Relaxed structures: In0.8125Ga0.1875As0.6875P0.3125/In0.25Al0.6875Ga0.0625As0.875P0.125 on InP(001)

Each layer is strained to the substrate's lattice, and an alloy is one quasirandom cell.

Bulk In0.25Al0.6875Ga0.0625As0.875P0.125, strained in its (001) plane (11 Al, 14 As, 1 Ga, 4 In and 2 P atoms), relaxed in r2SCAN+rVV10:
32
Lattice="8.3226 0 0 0 8.3226 0 0 0 11.1787" pbc="T T T"
Al 4.211 0.015 0.672
In 8.264 0.025 0.685
Al 4.201 4.142 0.664
Al 8.28 4.134 0.672
As 2.084 4.152 1.93
As 2.182 0.007 2.016
As 6.232 4.141 2.135
As 6.13 0.015 2.219
In 2.099 6.221 3.523
Al 6.219 6.234 3.542
In 2.138 2.101 3.552
Al 6.18 2.085 3.569
P 4.265 2.085 4.994
As 8.224 2.079 4.954
As 4.249 6.243 5.025
As 8.236 6.25 4.986
Ga 8.322 0.024 6.343
Al 4.161 0.065 6.318
Al 4.204 4.104 6.28
Al 8.28 4.146 6.312
P 2.089 0.104 7.593
As 2.097 4.057 7.565
As 6.234 0.008 7.721
As 6.223 4.154 7.695
Al 2.097 2.051 9.008
In 2.109 6.269 9.008
Al 6.233 2.093 9.06
Al 6.224 6.229 9.051
As 4.168 2.072 10.439
As 0.002 2.171 10.357
As 8.228 6.149 10.444
As 4.267 6.246 10.527

A superlattice of the two layers (16 Al, 39 As, 6 Ga, 26 In and 9 P atoms), relaxed in r2SCAN:
96
Lattice="8.3226 0 0 0 8.3226 0 0 0 34.7697" pbc="T T T"
In 4.219 0.028 0.694
In 8.263 8.306 0.718
Ga 4.183 4.141 0.795
In 8.316 4.175 0.791
P 2.19 4.142 2.123
As 2.087 0.02 2.179
As 6.152 4.239 2.299
As 6.233 8.23 2.343
In 2.116 6.189 3.647
In 2.105 2.137 3.714
In 6.234 2.079 3.791
Ga 6.215 6.232 3.752
As 8.257 6.235 5.126
As 4.233 6.248 5.193
As 0.021 2.075 5.303
As 4.153 2.068 5.335
In 4.198 4.203 6.809
In 8.29 4.216 6.775
In 0.012 8.256 6.819
In 4.145 8.272 6.852
As 2.07 4.178 8.294
P 2.076 8.295 8.32
As 6.256 4.273 8.406
As 6.241 8.204 8.429
In 2.06 2.048 9.804
In 6.271 2.094 9.847
In 2.092 6.263 9.839
Ga 6.234 6.219 9.899
P 8.238 6.243 11.198
P 0.011 2.075 11.312
P 4.244 6.16 11.259
As 4.16 2.171 11.379
In 0.026 4.199 12.72
Ga 4.145 4.255 12.71
In 4.195 8.244 12.745
In 8.287 8.283 12.717
P 2.201 4.212 14.09
As 6.136 4.27 14.168
As 2.073 8.303 14.244
As 6.249 8.213 14.341
In 6.201 2.133 15.682
In 2.142 2.182 15.651
In 2.114 6.165 15.725
Ga 6.214 6.185 15.712
As 8.213 6.105 17.135
As 0.003 2.222 17.17
As 4.277 6.224 17.238
As 4.176 2.096 17.315
Al 4.219 4.179 18.633
Al 8.26 4.167 18.634
Al 4.212 8.304 18.596
In 8.267 8.32 18.557
As 2.081 4.182 19.864
As 2.172 8.309 19.922
As 6.144 0.003 20.125
As 6.233 4.163 20.102
In 2.132 2.099 21.445
Al 6.179 2.078 21.485
In 2.094 6.229 21.469
Al 6.222 6.25 21.487
P 4.257 2.083 22.899
As 8.225 2.079 22.862
As 8.233 6.257 22.922
As 4.248 6.249 22.957
Al 4.155 0.071 24.233
Al 4.201 4.101 24.194
Al 8.278 4.144 24.225
Ga 8.321 0.033 24.26
P 2.085 0.107 25.498
As 2.091 4.058 25.479
As 6.231 0.012 25.625
As 6.223 4.153 25.608
Al 2.089 2.044 26.91
In 2.1 6.276 26.917
Al 6.232 2.087 26.962
Al 6.225 6.237 26.955
As 4.162 2.064 28.321
As 8.321 2.151 28.26
As 8.223 6.17 28.361
As 4.263 6.257 28.422
Al 4.19 4.137 29.701
Al 8.279 4.128 29.721
Al 4.205 0.025 29.751
In 8.251 0.035 29.818
As 2.083 4.136 30.967
As 2.198 0.026 31.124
As 6.22 4.128 31.145
As 6.088 0.028 31.337
In 2.12 6.192 32.563
Al 6.194 6.181 32.57
In 2.172 2.137 32.653
Al 6.155 2.144 32.653
As 8.222 6.216 33.935
As 8.218 2.104 33.978
P 4.279 2.225 34.125
As 4.256 6.106 34.076
